Relaxed structures: I4/mcm Fe2B(101) on P-4m2 AlGaAs2(100) [zincblende (110)]

4 cells of Fe2B(101) on 3 of AlGaAs2(100), with [10-1] along [011]; the film is strained by +5.0% and −3.6% in the plane and −0.8% along its normal. The learned potential PET-MAD placed the film on the substrate, for up to three pairs of terminations. DFT then relaxed up to 6 Å on each side of the interface, with the rest of the substrate held and the rest of the film rigid, and the same atoms of each slab alone.

The interface (18 Al, 36 As, 28 B, 56 Fe and 18 Ga atoms), relaxed in r2SCAN+rVV10:
156
Lattice="3.9959 5.6719 0 -7.9918 5.6719 0 0 0 48" pbc="T T F"
As -2.001 4.082 7.013
As 1.995 4.082 7.013
As -2.001 9.754 7.013
Ga -3.999 5.254 7.705
Ga -0.003 5.254 7.705
Ga -3.999 10.925 7.705
Al -1.998 2.846 9.145
Al 1.998 2.847 9.145
Al -1.998 8.518 9.145
As -0.002 1.431 9.262
As -3.998 7.103 9.262
As -0.002 7.103 9.262
As -1.995 4.216 11.217
As 2.001 4.216 11.217
As -1.995 9.888 11.217
Ga -3.992 5.654 11.26
Ga 0.003 5.654 11.26
Ga -3.992 11.325 11.26
As 0 1.421 13.239
Al -1.998 2.836 13.239
Al 1.998 2.836 13.239
As -3.996 7.093 13.239
As 0 7.093 13.239
Al -1.998 8.508 13.239
Ga 0 0 15.237
As -1.998 4.251 15.237
As 1.998 4.251 15.237
Ga -3.996 5.672 15.237
Ga 0 5.672 15.237
As -1.998 9.923 15.237
As 0 1.421 17.235
Al -1.998 2.836 17.235
Al 1.998 2.836 17.235
As -3.996 7.093 17.235
As 0 7.093 17.235
Al -1.998 8.508 17.235
Ga 0 0 19.233
As -1.998 4.251 19.233
As 1.998 4.251 19.233
Ga -3.996 5.672 19.233
Ga 0 5.672 19.233
As -1.998 9.923 19.233
As 0 1.421 21.23
Al -1.998 2.836 21.23
Al 1.998 2.836 21.23
As -3.996 7.093 21.23
As 0 7.093 21.23
Al -1.998 8.508 21.23
Ga 0 0 23.228
As -1.998 4.251 23.228
As 1.998 4.251 23.228
Ga -3.996 5.672 23.228
Ga 0 5.672 23.228
As -1.998 9.923 23.228
As -0.024 1.501 25.114
Al -1.98 8.413 25.146
As 0.052 7.103 25.24
Al -5.989 8.512 25.218
Al -1.993 2.933 25.312
As -3.996 7.054 25.291
Ga -4.027 11.274 26.909
As -5.997 4.269 27.012
As 1.958 4.293 27.177
Ga -3.917 5.567 27.286
Ga -0.054 5.83 27.352
As -1.903 4.175 27.467
As 0.068 1.172 28.941
Al -5.998 8.391 29.068
Al -2.318 9.223 29.251
As -0.323 7.33 29.54
Al -0.547 3.471 29.673
As -4.275 6.315 29.694
Fe -2.688 3.195 30.762
Fe 1.49 4.605 30.774
Fe -6.53 6.013 30.761
Fe -2.475 7.433 30.816
B -2.927 5.296 31.115
B 1.056 6.727 31.102
Fe -0.854 1.215 31.217
B 1.088 2.494 31.222
Fe -0.817 5.475 31.209
Fe -4.793 8.307 31.21
Fe -4.826 4.082 31.278
B -2.963 9.538 31.257
Fe -0.405 3.365 32.381
Fe -4.389 6.227 32.436
Fe -0.41 7.625 32.436
Fe -4.395 10.483 32.389
B -2.275 2.068 32.535
B 1.78 3.502 32.605
B -6.25 4.915 32.591
B -2.252 6.322 32.57
Fe -2.695 4.208 32.94
Fe 1.287 5.624 32.922
Fe -6.696 7.038 32.955
Fe -2.697 8.457 32.996
Fe -0.861 1.284 33.99
Fe -4.834 4.128 34.002
Fe -0.848 5.534 33.996
Fe -4.841 8.372 34.007
B -1.299 3.425 34.374
B 2.685 4.832 34.359
B -5.293 6.26 34.382
B -1.295 7.675 34.391
Fe 0.816 3.552 34.537
Fe -3.166 6.387 34.539
Fe 0.826 7.804 34.532
Fe -3.179 10.646 34.538
Fe -2.71 4.314 35.642
Fe 1.283 5.736 35.633
Fe -6.708 7.158 35.638
Fe -2.711 8.576 35.647
B -0.547 4.511 35.91
B 3.449 5.929 35.91
B -4.543 7.347 35.91
B -0.547 8.765 35.91
Fe -1.074 2.341 36.177
Fe -5.07 5.177 36.177
Fe -1.074 6.595 36.177
Fe -5.07 9.431 36.177
Fe 0.798 3.586 37.254
Fe -3.198 6.422 37.254
Fe 0.798 7.84 37.254
Fe -3.198 10.676 37.254
B 0.27 1.417 37.521
B -3.726 4.253 37.521
B 0.27 5.671 37.521
B -3.726 8.506 37.521
Fe -1.592 4.448 37.789
Fe 2.404 5.866 37.789
Fe -5.588 7.284 37.789
Fe -1.592 8.702 37.789
Fe -1.046 2.381 38.866
Fe -5.042 5.217 38.866
Fe -1.046 6.635 38.866
Fe -5.042 9.47 38.866
B 1.087 2.576 39.133
B -2.909 5.412 39.133
B 1.087 6.83 39.133
B -2.909 9.666 39.133
Fe -3.436 3.242 39.401
Fe 0.56 4.66 39.401
Fe -7.432 6.078 39.401
Fe -3.436 7.496 39.401
Fe -1.564 4.488 40.477
Fe 2.432 5.906 40.477
Fe -5.56 7.324 40.477
Fe -1.564 8.742 40.477
B -2.092 2.318 40.745
B 1.904 3.736 40.745
B -6.088 5.154 40.745
B -2.092 6.572 40.745
Fe 0.042 2.513 41.012
Fe -3.954 5.349 41.012
Fe 0.042 6.767 41.012
Fe -3.954 9.603 41.012

The strained slab of I4/mcm Fe2B(101) alone (28 B and 56 Fe atoms), relaxed in r2SCAN+rVV10:
84
Lattice="3.9959 5.6719 0 -7.9918 5.6719 0 0 0 24" pbc="T T F"
Fe -2.463 3.246 6.92
Fe 1.533 4.664 6.92
Fe -6.458 6.082 6.92
Fe -2.463 7.5 6.92
B 1.062 2.5 7.271
B -2.934 5.336 7.271
B 1.062 6.754 7.271
B -2.934 9.59 7.271
Fe -0.849 1.211 7.365
Fe -4.845 4.047 7.365
Fe -0.849 5.465 7.365
Fe -4.845 8.301 7.365
Fe -0.39 3.379 8.459
Fe -4.386 6.215 8.459
Fe -0.39 7.633 8.459
Fe -4.386 10.469 8.459
B -2.236 2.081 8.697
B 1.76 3.499 8.697
B -6.232 4.917 8.697
B -2.236 6.335 8.697
Fe -2.709 4.201 9.056
Fe 1.287 5.619 9.056
Fe -6.705 7.037 9.056
Fe -2.709 8.454 9.056
Fe -0.842 1.264 10.103
Fe -4.838 4.1 10.103
Fe -0.842 5.518 10.103
Fe -4.838 8.354 10.103
B -1.301 3.389 10.443
B 2.695 4.807 10.443
B -5.297 6.225 10.443
B -1.301 7.643 10.443
Fe 0.818 3.542 10.629
Fe -3.178 6.378 10.629
Fe 0.818 7.795 10.629
Fe -3.178 10.631 10.629
Fe -2.705 4.306 11.729
Fe 1.291 5.724 11.729
Fe -6.701 7.142 11.729
Fe -2.705 8.56 11.729
B -0.545 4.498 12
B 3.451 5.916 12
B -4.541 7.334 12
B -0.545 8.752 12
Fe -1.072 2.328 12.267
Fe -5.068 5.164 12.267
Fe -1.072 6.582 12.267
Fe -5.068 9.418 12.267
Fe 0.8 3.574 13.344
Fe -3.196 6.409 13.344
Fe 0.8 7.827 13.344
Fe -3.196 10.663 13.344
B 0.272 1.404 13.612
B -3.724 4.24 13.612
B 0.272 5.658 13.612
B -3.724 8.493 13.612
Fe -1.59 4.435 13.879
Fe 2.406 5.853 13.879
Fe -5.586 7.271 13.879
Fe -1.59 8.689 13.879
Fe -1.044 2.368 14.956
Fe -5.04 5.204 14.956
Fe -1.044 6.622 14.956
Fe -5.04 9.458 14.956
B 1.089 2.563 15.223
B -2.907 5.399 15.223
B 1.089 6.817 15.223
B -2.907 9.653 15.223
Fe -3.434 3.229 15.491
Fe 0.562 4.647 15.491
Fe -7.43 6.065 15.491
Fe -3.434 7.483 15.491
Fe -1.562 4.475 16.568
Fe 2.434 5.893 16.568
Fe -5.558 7.311 16.568
Fe -1.562 8.729 16.568
B -2.09 2.305 16.835
B 1.906 3.723 16.835
B -6.086 5.141 16.835
B -2.09 6.559 16.835
Fe 0.044 2.5 17.103
Fe -3.952 5.336 17.103
Fe 0.044 6.754 17.103
Fe -3.952 9.59 17.103

The interface (18 Al, 36 As, 28 B, 56 Fe and 18 Ga atoms), relaxed in r2SCAN+rVV10:
156
Lattice="3.9959 5.6719 0 -7.9918 5.6719 0 0 0 48" pbc="T T F"
As -0.009 1.241 6.978
As -4.005 6.913 6.978
As -0.009 6.913 6.978
Al -2.007 2.427 7.635
Al -6.002 8.099 7.635
Al -2.006 8.099 7.635
Ga 0 0.022 9.125
Ga -3.996 5.694 9.125
Ga 0 5.694 9.125
As -5.995 4.26 9.217
As -1.999 4.26 9.217
As 1.997 4.26 9.217
As -0.003 1.405 11.191
Al -2 2.828 11.217
As -3.999 7.076 11.191
As -0.003 7.076 11.191
Al -5.996 8.499 11.217
Al -2 8.499 11.217
Ga 0 0 13.202
As -1.998 4.251 13.202
As 1.998 4.251 13.202
Ga -3.996 5.672 13.202
Ga 0 5.672 13.202
As -1.998 9.923 13.202
As 0 1.421 15.2
Al -1.998 2.836 15.2
Al 1.998 2.836 15.2
As -3.996 7.093 15.2
As 0 7.093 15.2
Al -1.998 8.508 15.2
Ga 0 0 17.198
As -1.998 4.251 17.198
As 1.998 4.251 17.198
Ga -3.996 5.672 17.198
Ga 0 5.672 17.198
As -1.998 9.923 17.198
As 0 1.421 19.196
Al -1.998 2.836 19.196
Al 1.998 2.836 19.196
As -3.996 7.093 19.196
As 0 7.093 19.196
Al -1.998 8.508 19.196
Ga 0 0 21.194
As -1.998 4.251 21.194
As 1.998 4.251 21.194
Ga -3.996 5.672 21.194
Ga 0 5.672 21.194
As -1.998 9.923 21.194
As 0 1.421 23.192
Al -1.998 2.836 23.192
Al 1.998 2.836 23.192
As -3.996 7.093 23.192
As 0 7.093 23.192
Al -1.998 8.508 23.192
As -5.959 4.229 25.21
As 1.992 4.22 25.17
As -1.955 4.275 25.205
Ga -3.982 5.667 25.188
Ga 0.052 5.704 25.181
Ga -3.996 11.297 25.159
As -4.073 7.21 27.121
As 0.009 1.303 27.183
Al -1.926 2.83 27.188
As 0.121 7.035 27.242
Al -1.931 8.404 27.162
Al 1.856 2.971 27.299
Ga 1.016 5.153 28.704
Ga 3.743 5.323 29.093
As -1.846 4.367 29.161
Ga -3.484 6.171 29.204
As -2.157 9.508 29.36
As 1.583 2.588 29.938
Fe -4.226 4.217 30.783
Fe -0.331 5.662 30.79
Fe -4.149 8.587 30.805
Fe -0.296 1.436 30.909
B 0.185 3.581 31.232
Fe 2.073 4.87 31.167
Fe -1.873 7.743 31.2
Fe -1.918 3.419 31.332
Fe -5.927 6.23 31.279
B -3.768 6.451 31.262
B 0.232 7.86 31.255
B -3.823 10.755 31.311
Fe 1.636 6.91 32.425
Fe 1.668 2.696 32.504
Fe -2.337 5.537 32.464
Fe -2.361 9.786 32.467
B -0.495 2.577 32.642
B -4.462 5.411 32.599
B -0.504 6.837 32.589
B -4.504 9.69 32.626
Fe -4.052 3.291 33.018
Fe -0.04 4.705 33.011
Fe -4.039 7.556 33.003
Fe -0.053 0.448 33.072
Fe -1.909 3.35 34.048
Fe -1.904 7.608 34.043
Fe 2.086 4.764 34.055
Fe -5.883 6.181 34.05
B -1.473 1.211 34.436
B -5.46 4.043 34.44
B -1.458 5.46 34.438
B -5.453 8.295 34.454
Fe 0.412 2.505 34.599
Fe -3.579 5.338 34.586
Fe 0.41 6.751 34.574
Fe -3.58 9.591 34.598
Fe -0.044 0.315 35.698
Fe -4.034 3.146 35.693
Fe -0.036 4.575 35.696
Fe -4.029 7.399 35.694
B -2.206 4.377 35.965
B 1.79 5.795 35.965
B -6.202 7.213 35.965
B -2.206 8.631 35.965
Fe -1.679 2.293 36.232
Fe 2.317 3.711 36.232
Fe -5.675 5.129 36.232
Fe -1.679 6.547 36.232
Fe 0.445 2.466 37.309
Fe -3.551 5.301 37.309
Fe 0.445 6.72 37.309
Fe -3.551 9.555 37.309
B -3.023 3.217 37.576
B 0.973 4.635 37.576
B -7.019 6.053 37.576
B -3.023 7.471 37.576
Fe -1.161 4.44 37.844
Fe 2.835 5.858 37.844
Fe -5.157 7.276 37.844
Fe -1.161 8.694 37.844
Fe -1.707 2.253 38.921
Fe 2.289 3.671 38.921
Fe -5.703 5.089 38.921
Fe -1.707 6.507 38.921
B 0.156 3.476 39.188
B -3.84 6.312 39.188
B 0.156 7.73 39.188
B -3.84 10.566 39.188
Fe 0.683 1.392 39.456
Fe -3.313 4.228 39.456
Fe 0.683 5.646 39.456
Fe -3.313 8.482 39.456
Fe -1.189 4.4 40.532
Fe 2.807 5.818 40.532
Fe -5.185 7.236 40.532
Fe -1.189 8.654 40.532
B -0.661 2.316 40.8
B -4.657 5.152 40.8
B -0.661 6.57 40.8
B -4.657 9.406 40.8
Fe -2.795 2.121 41.067
Fe 1.201 3.539 41.067
Fe -6.791 4.957 41.067
Fe -2.795 6.375 41.067
